Relaxed crystal structures

Sc2Ta2N (R-3m), relaxed in r2SCAN:
{"group": "R-3m", "cell": {"a": 3.043, "c": 30.809}, "sites": [["Sc", "6c", 0, 0, 0.2916], ["Ta", "6c", 0, 0, 0.1262], ["N", "3a", 0, 0, 0]]}

Sc2Ta2N (P4/nmm), relaxed in r2SCAN:
{"group": "P4/nmm", "origin": 2, "cell": {"a": 3.252, "c": 15.549}, "sites": [["Sc", "2c", 0.25, 0.25, 0.0677], ["N", "2c", 0.25, 0.25, 0.9273], ["Sc", "2c", 0.25, 0.25, 0.7841], ["Ta", "2c", 0.25, 0.25, 0.3398], ["Ta", "2c", 0.25, 0.25, 0.5525]]}

Sc2Ta2N (P4/nmm), relaxed in r2SCAN:
{"group": "P4/nmm", "origin": 2, "cell": {"a": 3.302, "c": 15.531}, "sites": [["Sc", "2c", 0.25, 0.25, 0.0721], ["N", "2c", 0.25, 0.25, 0.2097], ["Sc", "2c", 0.25, 0.25, 0.7846], ["Ta", "2c", 0.25, 0.25, 0.3443], ["Ta", "2c", 0.25, 0.25, 0.5525]]}

Sc2Ta2N (P4/nmm), relaxed in r2SCAN:
{"group": "P4/nmm", "origin": 2, "cell": {"a": 3.255, "c": 62.873}, "sites": [["Sc", "2c", 0.25, 0.25, 0.0175], ["Sc", "2c", 0.25, 0.25, 0.9475], ["Sc", "2c", 0.25, 0.25, 0.0876], ["Sc", "2c", 0.25, 0.25, 0.8777], ["N", "2c", 0.25, 0.25, 0.9823], ["N", "2c", 0.25, 0.25, 0.0532], ["N", "2c", 0.25, 0.25, 0.9112], ["N", "2c", 0.25, 0.25, 0.1249], ["Sc", "2c", 0.25, 0.25, 0.1593], ["Sc", "2c", 0.25, 0.25, 0.8054], ["Sc", "2c", 0.25, 0.25, 0.23], ["Sc", "2c", 0.25, 0.25, 0.7303], ["Ta", "2c", 0.25, 0.25, 0.3005], ["Ta", "2c", 0.25, 0.25, 0.674], ["Ta", "2c", 0.25, 0.25, 0.3524], ["Ta", "2c", 0.25, 0.25, 0.6202], ["Ta", "2c", 0.25, 0.25, 0.4064], ["Ta", "2c", 0.25, 0.25, 0.5671], ["Ta", "2c", 0.25, 0.25, 0.4599], ["Ta", "2c", 0.25, 0.25, 0.5132]]}

Sc2Ta2N (I4122), relaxed in r2SCAN:
{"group": "I4_122", "cell": {"a": 9.067, "c": 12.607}, "sites": [["Sc", "8c", 0, 0, 0.1737], ["Sc", "8d", 0.1716, 0.1716, 0], ["Sc", "8e", 0.1696, 0.8304, 0], ["Ta", "8f", 0.4552, 0.25, 0.125], ["Ta", "16g", 0.0249, 0.6498, 0.8339], ["N", "4a", 0, 0, 0], ["N", "8f", 0.9921, 0.25, 0.125]]}

Sc2Ta2N (C2/m), relaxed in r2SCAN:
{"group": "C2/m", "cell": {"a": 10.614, "b": 3.242, "c": 77.667, "beta": 93.1}, "sites": [["Sc", "4i", 0.8561, 0, 0.0095], ["Sc", "4i", 0.5987, 0, 0.027], ["Sc", "4i", 0.3329, 0, 0.043], ["Sc", "4i", 0.0755, 0, 0.0605], ["Sc", "4i", 0.7876, 0, 0.0795], ["Sc", "4i", 0.5302, 0, 0.097], ["Sc", "4i", 0.2643, 0, 0.1131], ["Sc", "4i", 1.0071, 0, 0.1305], ["Sc", "4i", 0.7184, 0, 0.1495], ["Sc", "4i", 0.4597, 0, 0.1662], ["Sc", "4i", 0.2035, 0, 0.1829], ["Sc", "4i", 0.9272, 0, 0.2018], ["Sc", "4i", 0.6555, 0, 0.2208], ["Sc", "4i", 0.3939, 0, 0.2376], ["Sc", "4i", 0.1269, 0, 0.2574], ["Sc", "4i", 0.8627, 0, 0.2752], ["Ta", "4i", 0.5813, 0, 0.2909], ["Ta", "4i", 0.2735, 0, 0.3048], ["Ta", "4i", 0.9795, 0, 0.3171], ["Ta", "4i", 0.6826, 0, 0.3309], ["Ta", "4i", 0.3915, 0, 0.3444], ["Ta", "4i", 0.0969, 0, 0.3581], ["Ta", "4i", 0.8009, 0, 0.3715], ["Ta", "4i", 0.5059, 0, 0.385], ["Ta", "4i", 0.212, 0, 0.3986], ["Ta", "4i", 0.917, 0, 0.4122], ["Ta", "4i", 0.6215, 0, 0.4256], ["Ta", "4i", 0.3263, 0, 0.4391], ["Ta", "4i", 0.0318, 0, 0.4527], ["Ta", "4i", 0.7371, 0, 0.4662], ["Ta", "4i", 0.442, 0, 0.4797], ["Ta", "4i", 0.1472, 0, 0.4932], ["N", "4i", 0.2334, 0, 0.0173], ["N", "4i", 0.9657, 0, 0.035], ["N", "4i", 0.6981, 0, 0.0527], ["N", "4i", 0.165, 0, 0.0874], ["N", "4i", 0.8974, 0, 0.105], ["N", "4i", 0.6296, 0, 0.1227], ["N", "4i", 0.0962, 0, 0.1576], ["N", "4i", 0.8287, 0, 0.1754]]}

Sc2Ta2N (P-1), relaxed in r2SCAN:
{"group": "P-1", "cell": {"a": 5.63, "b": 8.493, "c": 27.858, "alpha": 87.3, "beta": 91.56, "gamma": 71.24}, "sites": [["N", "1a", 0, 0, 0], ["N", "2i", 0.3999, 0.2001, 0], ["N", "2i", 0.7999, 0.4, 0], ["Sc", "2i", 0.3438, -0.0091, 0.0448], ["Sc", "2i", 0.7433, 0.1911, 0.0449], ["Sc", "2i", 0.144, 0.3909, 0.0449], ["Sc", "2i", 0.5438, 0.5907, 0.0448], ["Sc", "2i", 0.9444, 0.7906, 0.0447], ["N", "2i", 0.6893, -0.0189, 0.0952], ["N", "2i", 0.0893, 0.1811, 0.0953], ["N", "2i", 0.4888, 0.3809, 0.0954], ["N", "2i", 0.8903, 0.5807, 0.0953], ["N", "2i", 0.2895, 0.7809, 0.0952], ["Sc", "2i", 0.0319, -0.0272, 0.1349], ["Sc", "2i", 0.4317, 0.172, 0.1355], ["Sc", "2i", 0.8314, 0.3726, 0.1352], ["Sc", "2i", 0.2322, 0.5728, 0.1354], ["Sc", "2i", 0.6327, 0.7727, 0.1346], ["Sc", "2i", 0.7575, -0.0574, 0.2391], ["Sc", "2i", 0.1016, 0.1717, 0.2394], ["Sc", "2i", 0.5055, 0.3414, 0.239], ["Sc", "2i", 0.9236, 0.5572, 0.2386], ["Sc", "2i", 0.3489, 0.783, 0.2385], ["Ta", "2i", -0.0381, 0.0323, 0.332], ["Ta", "2i", 0.4575, 0.0392, 0.3258], ["Ta", "2i", 0.1527, 0.3667, 0.3289], ["Ta", "2i", 0.6545, 0.3736, 0.333], ["Ta", "2i", 0.2661, 0.69, 0.3324], ["Ta", "2i", 0.7597, 0.708, 0.3292], ["Ta", "2i", 0.0661, 0.1831, 0.415], ["Ta", "2i", 0.5652, 0.1846, 0.4145], ["Ta", "2i", 0.2307, 0.5174, 0.4154], ["Ta", "2i", 0.7297, 0.5177, 0.4154], ["Ta", "2i", 0.3946, 0.8503, 0.4142], ["Ta", "2i", 0.894, 0.852, 0.4151], ["Ta", "1b", 0, 0, 0.5], ["Ta", "1f", 0.5, 0, 0.5], ["Ta", "2i", 0.1698, 0.3329, 0.5], ["Ta", "2i", 0.6698, 0.3323, 0.5001]]}

Sc2Ta2N (C2/m), relaxed in r2SCAN:
{"group": "C2/m", "cell": {"a": 10.584, "b": 3.239, "c": 73.077, "beta": 91.59}, "sites": [["Sc", "4i", 0.8653, 0, 0.0092], ["Sc", "4i", 0.5957, 0, 0.0275], ["Sc", "4i", 0.3261, 0, 0.0459], ["Sc", "4i", 0.0564, 0, 0.0642], ["Sc", "4i", 0.787, 0, 0.0824], ["Sc", "4i", 0.517, 0, 0.1008], ["Sc", "4i", 0.2471, 0, 0.1188], ["Sc", "4i", 0.9877, 0, 0.1371], ["Sc", "4i", 0.7097, 0, 0.1581], ["Sc", "4i", 0.4345, 0, 0.1781], ["Sc", "4i", 0.1696, 0, 0.1962], ["Sc", "4i", 0.9038, 0, 0.2166], ["Sc", "4i", 0.6367, 0, 0.2359], ["Sc", "4i", 0.3743, 0, 0.2567], ["Sc", "4i", 0.1061, 0, 0.2751], ["Ta", "4i", 0.822, 0, 0.2921], ["Ta", "4i", 0.5115, 0, 0.3068], ["Ta", "4i", 0.2148, 0, 0.3199], ["Ta", "4i", 0.9151, 0, 0.3346], ["Ta", "4i", 0.6213, 0, 0.3489], ["Ta", "4i", 0.3243, 0, 0.3636], ["Ta", "4i", 0.0264, 0, 0.3778], ["Ta", "4i", 0.7288, 0, 0.3922], ["Ta", "4i", 0.4323, 0, 0.4066], ["Ta", "4i", 0.1352, 0, 0.421], ["Ta", "4i", 0.8376, 0, 0.4353], ["Ta", "4i", 0.5403, 0, 0.4496], ["Ta", "4i", 0.2431, 0, 0.464], ["Ta", "4i", 0.9459, 0, 0.4785], ["Ta", "4i", 0.6486, 0, 0.4928], ["N", "2b", 0, 0.5, 0], ["N", "4i", 0.2304, 0, 0.0185], ["N", "4i", 0.961, 0, 0.037], ["N", "4i", 0.6914, 0, 0.0556], ["N", "4i", 0.4219, 0, 0.0742], ["N", "4i", 0.153, 0, 0.0928], ["N", "4i", 0.8836, 0, 0.1117], ["N", "4i", 0.6151, 0, 0.1305]]}
